Relaxed crystal structures

Sr2MgAl7 (P-4m2), relaxed in r2SCAN:
{"group": "P-4m2", "cell": {"a": 4.454, "c": 11.48}, "sites": [["Sr", "2g", 0, 0.5, 0.2575], ["Mg", "1a", 0, 0, 0], ["Al", "1b", 0.5, 0.5, 0], ["Al", "1c", 0.5, 0.5, 0.5], ["Al", "1d", 0, 0, 0.5], ["Al", "2g", 0, 0.5, 0.6319], ["Al", "2g", 0, 0.5, 0.8595]]}

Mg2CrGa3 (Amm2), relaxed in r2SCAN:
{"group": "Amm2", "cell": {"a": 8.596, "b": 5.386, "c": 9.141}, "sites": [["Mg", "4c", 0.1734, 0, 0.333], ["Mg", "4c", 0.3058, 0, 0.6602], ["Cr", "4d", 0, 0.2411, 0.5754], ["Ga", "2a", 0, 0, 0.8221], ["Ga", "2b", 0.5, 0, 0.184], ["Ga", "4c", 0.2491, 0, 0.0157], ["Ga", "4e", 0.5, 0.2478, 0.4218]]}

K2Mg2Cd15 (R-3m), relaxed in r2SCAN:
{"group": "R-3m", "cell": {"a": 10.261, "c": 15.001}, "sites": [["K", "6c", 0, 0, 0.3441], ["Mg", "6c", 0, 0, 0.1022], ["Cd", "9d", 0.5, 0, 0.5], ["Cd", "18f", 0.2931, 0, 0], ["Cd", "18h", 0.1655, 0.8345, 0.4814]]}

La2MgSb4 (P-4m2), relaxed in r2SCAN:
{"group": "P-4m2", "cell": {"a": 4.347, "c": 11.487}, "sites": [["La", "2g", 0, 0.5, 0.2668], ["Mg", "1a", 0, 0, 0], ["Sb", "1c", 0.5, 0.5, 0.5], ["Sb", "1d", 0, 0, 0.5], ["Sb", "2g", 0, 0.5, 0.8373]]}
